Relaxed structures: Cs2Li2ZrSe4

In Cs2Li2ZrSe4, every Li atom was replaced by Na, K or Ag. Each began in the structure of Cs2Li2ZrSe4, and the atoms and the lattice relaxed within its symmetry.

Cs2Li2ZrSe4 (C222), relaxed in HSE06 (VASP):
{"group": "C222", "cell": {"a": 6.396, "b": 14.4, "c": 6.376}, "sites": [["Cs", "4k", 0.25, 0.25, 0.2647], ["Li", "2a", 0, 0, 0], ["Li", "2c", 0, 0.5, 0.5], ["Se", "8l", 0.2321, 0.4037, 0.7682], ["Zr", "2b", 0, 0.5, 0]]}

Cs2Li2ZrSe4 (C222), relaxed in PBEsol (VASP):
{"group": "C222", "cell": {"a": 6.305, "b": 14.017, "c": 6.291}, "sites": [["Cs", "4k", 0.25, 0.25, 0.2669], ["Li", "2a", 0, 0, 0], ["Li", "2c", 0, 0.5, 0.5], ["Se", "8l", 0.2354, 0.401, 0.7656], ["Zr", "2b", 0, 0.5, 0]]}

Cs2Li2ZrSe4 (C222), relaxed in LDA (GPAW):
{"group": "C222", "cell": {"a": 6.182, "b": 13.704, "c": 6.18}, "sites": [["Cs", "4k", 0.25, 0.25, 0.2702], ["Li", "2a", 0, 0, 0], ["Li", "2c", 0, 0.5, 0.5], ["Se", "8l", 0.2381, 0.3996, 0.7637], ["Zr", "2b", 0, 0.5, 0]]}

Cs2Li2ZrSe4 (C222), relaxed in GAM (VASP):
{"group": "C222", "cell": {"a": 6.518, "b": 14.716, "c": 6.492}, "sites": [["Cs", "4k", 0.25, 0.25, 0.2673], ["Li", "2a", 0, 0, 0], ["Li", "2c", 0, 0.5, 0.5], ["Se", "8l", 0.2284, 0.4041, 0.7719], ["Zr", "2b", 0, 0.5, 0]]}

Cs2Li2ZrSe4 (C222), relaxed in optB88-vdW (SIESTA):
{"group": "C222", "cell": {"a": 6.388, "b": 14.089, "c": 6.378}, "sites": [["Cs", "4k", 0.25, 0.25, 0.2678], ["Li", "2a", 0, 0, 0], ["Li", "2c", 0, 0.5, 0.5], ["Se", "8l", 0.2349, 0.4003, 0.7666], ["Zr", "2b", 0, 0.5, 0]]}

Cs2Na2ZrSe4 (C222), unstable to distortion according to a learned potential, relaxed in PBEsol (VASP):
{"group": "C222", "cell": {"a": 6.825, "b": 14.193, "c": 6.761}, "sites": [["Cs", "4k", 0.25, 0.25, 0.2579], ["Na", "2a", 0, 0, 0], ["Na", "2c", 0, 0.5, 0.5], ["Se", "8l", 0.2108, 0.3934, 0.7888], ["Zr", "2b", 0, 0.5, 0]]}

Cs2Na2ZrSe4 (C222), unstable to distortion according to a learned potential, relaxed in r2SCAN (VASP):
{"group": "C222", "cell": {"a": 6.874, "b": 14.471, "c": 6.807}, "sites": [["Cs", "4k", 0.25, 0.25, 0.2618], ["Na", "2a", 0, 0, 0], ["Na", "2c", 0, 0.5, 0.5], ["Se", "8l", 0.2116, 0.3965, 0.7879], ["Zr", "2b", 0, 0.5, 0]]}

Cs2Na2ZrSe4 (C222), unstable to distortion according to a learned potential, relaxed in GAM (VASP):
{"group": "C222", "cell": {"a": 6.999, "b": 14.847, "c": 6.933}, "sites": [["Cs", "4k", 0.25, 0.25, 0.2585], ["Na", "2a", 0, 0, 0], ["Na", "2c", 0, 0.5, 0.5], ["Se", "8l", 0.2077, 0.3979, 0.7915], ["Zr", "2b", 0, 0.5, 0]]}

Cs2Na2ZrSe4 (C222), unstable to distortion according to a learned potential, relaxed in optB88-vdW (SIESTA):
{"group": "C222", "cell": {"a": 6.808, "b": 14.224, "c": 6.736}, "sites": [["Cs", "4k", 0.25, 0.25, 0.2663], ["Na", "2a", 0, 0, 0], ["Na", "2c", 0, 0.5, 0.5], ["Se", "8l", 0.2149, 0.3932, 0.7851], ["Zr", "2b", 0, 0.5, 0]]}

Cs2K2ZrSe4 (C222), unstable to distortion according to a learned potential, relaxed in PBEsol (VASP):
{"group": "C222", "cell": {"a": 7.497, "b": 14.757, "c": 7.813}, "sites": [["Cs", "4k", 0.25, 0.25, 0.1799], ["K", "2a", 0, 0, 0], ["K", "2c", 0, 0.5, 0.5], ["Se", "8l", 0.1855, 0.3956, 0.8148], ["Zr", "2b", 0, 0.5, 0]]}

Cs2K2ZrSe4 (C222), unstable to distortion according to a learned potential, relaxed in r2SCAN (VASP):
{"group": "C222", "cell": {"a": 7.584, "b": 14.989, "c": 7.855}, "sites": [["Cs", "4k", 0.25, 0.25, 0.1873], ["K", "2a", 0, 0, 0], ["K", "2c", 0, 0.5, 0.5], ["Se", "8l", 0.1854, 0.3972, 0.8151], ["Zr", "2b", 0, 0.5, 0]]}

Cs2K2ZrSe4 (C222), unstable to distortion according to a learned potential, relaxed in GAM (VASP):
{"group": "C222", "cell": {"a": 7.675, "b": 15.266, "c": 7.889}, "sites": [["Cs", "4k", 0.25, 0.25, 0.1923], ["K", "2a", 0, 0, 0], ["K", "2c", 0, 0.5, 0.5], ["Se", "8l", 0.1843, 0.3981, 0.8162], ["Zr", "2b", 0, 0.5, 0]]}

Cs2K2ZrSe4 (C222), unstable to distortion according to a learned potential, relaxed in optB88-vdW (SIESTA):
{"group": "C222", "cell": {"a": 7.443, "b": 14.437, "c": 7.538}, "sites": [["Cs", "4k", 0.25, 0.25, 0.22], ["K", "2a", 0, 0, 0], ["K", "2c", 0, 0.5, 0.5], ["Se", "8l", 0.1905, 0.3909, 0.809], ["Zr", "2b", 0, 0.5, 0]]}

Cs2Ag2ZrSe4 (C222), relaxed in PBEsol (VASP):
{"group": "C222", "cell": {"a": 6.217, "b": 14.234, "c": 6.208}, "sites": [["Ag", "2a", 0, 0, 0], ["Ag", "2c", 0, 0.5, 0.5], ["Cs", "4k", 0.25, 0.25, 0.266], ["Se", "8l", 0.2353, 0.3956, 0.7658], ["Zr", "2b", 0, 0.5, 0]]}

Cs2Ag2ZrSe4 (C222), relaxed in r2SCAN (VASP):
{"group": "C222", "cell": {"a": 6.336, "b": 14.532, "c": 6.322}, "sites": [["Ag", "2a", 0, 0, 0], ["Ag", "2c", 0, 0.5, 0.5], ["Cs", "4k", 0.25, 0.25, 0.2678], ["Se", "8l", 0.2315, 0.397, 0.7697], ["Zr", "2b", 0, 0.5, 0]]}

Cs2Ag2ZrSe4 (C222), relaxed in LDA (GPAW):
{"group": "C222", "cell": {"a": 6.108, "b": 13.944, "c": 6.105}, "sites": [["Ag", "2a", 0, 0, 0], ["Ag", "2c", 0, 0.5, 0.5], ["Cs", "4k", 0.25, 0.25, 0.2683], ["Se", "8l", 0.2375, 0.3941, 0.7641], ["Zr", "2b", 0, 0.5, 0]]}

Cs2Ag2ZrSe4 (C222), relaxed in GAM (VASP):
{"group": "C222", "cell": {"a": 6.575, "b": 14.928, "c": 6.535}, "sites": [["Ag", "2a", 0, 0, 0], ["Ag", "2c", 0, 0.5, 0.5], ["Cs", "4k", 0.25, 0.25, 0.2687], ["Se", "8l", 0.2217, 0.3971, 0.7788], ["Zr", "2b", 0, 0.5, 0]]}

Cs2Ag2ZrSe4 (C222), relaxed in optB88-vdW (SIESTA):
{"group": "C222", "cell": {"a": 6.373, "b": 14.26, "c": 6.356}, "sites": [["Ag", "2a", 0, 0, 0], ["Ag", "2c", 0, 0.5, 0.5], ["Cs", "4k", 0.25, 0.25, 0.2693], ["Se", "8l", 0.2302, 0.392, 0.7715], ["Zr", "2b", 0, 0.5, 0]]}
